Relaxed crystal structures

Mn4GeP (Pnma), relaxed in r2SCAN:
{"group": "Pnma", "cell": {"a": 6.351, "b": 3.598, "c": 14.593}, "sites": [["Mn", "4c", 0.0003, 0.25, 0.0649], ["Mn", "4c", 0.0332, 0.25, 0.7879], ["Mn", "4c", 0.1392, 0.25, 0.3483], ["Mn", "4c", 0.1447, 0.25, 0.5551], ["Ge", "4c", 0.2663, 0.25, 0.1876], ["P", "4c", 0.2438, 0.25, 0.9414]]}

Ni4GeP (Pnma), relaxed in r2SCAN:
{"group": "Pnma", "cell": {"a": 5.938, "b": 3.283, "c": 14.015}, "sites": [["Ni", "4c", 0.0063, 0.25, 0.0645], ["Ni", "4c", 0.0561, 0.25, 0.7931], ["Ni", "4c", 0.1255, 0.25, 0.3479], ["Ni", "4c", 0.1313, 0.25, 0.5494], ["Ge", "4c", 0.2524, 0.25, 0.1898], ["P", "4c", 0.2505, 0.25, 0.9407]]}

Mn4SiP (Pnma), relaxed in r2SCAN:
{"group": "Pnma", "cell": {"a": 6.312, "b": 3.275, "c": 14.531}, "sites": [["Mn", "4c", 0.0105, 0.25, 0.0671], ["Mn", "4c", 0.039, 0.25, 0.787], ["Mn", "4c", 0.1323, 0.25, 0.3455], ["Mn", "4c", 0.1349, 0.25, 0.5598], ["Si", "4c", 0.2612, 0.25, 0.1881], ["P", "4c", 0.2445, 0.25, 0.9429]]}

Ni4SiB (Pnma), relaxed in r2SCAN:
{"group": "Pnma", "cell": {"a": 5.981, "b": 2.791, "c": 13.928}, "sites": [["Ni", "4c", 0.0024, 0.25, 0.0677], ["Ni", "4c", 0.3582, 0.25, 0.9563], ["Ni", "4c", 0.374, 0.25, 0.1493], ["Ni", "4c", 0.4464, 0.25, 0.7116], ["Si", "4c", 0.2441, 0.25, 0.3161], ["B", "4c", 0.2516, 0.25, 0.5563]]}

Ni4SiP (Pnma), relaxed in r2SCAN:
{"group": "Pnma", "cell": {"a": 5.876, "b": 3.215, "c": 13.878}, "sites": [["Ni", "4c", 0.0161, 0.25, 0.0673], ["Ni", "4c", 0.0445, 0.25, 0.7896], ["Ni", "4c", 0.1291, 0.25, 0.3432], ["Ni", "4c", 0.1299, 0.25, 0.5564], ["Si", "4c", 0.2594, 0.25, 0.1899], ["P", "4c", 0.2486, 0.25, 0.9402]]}
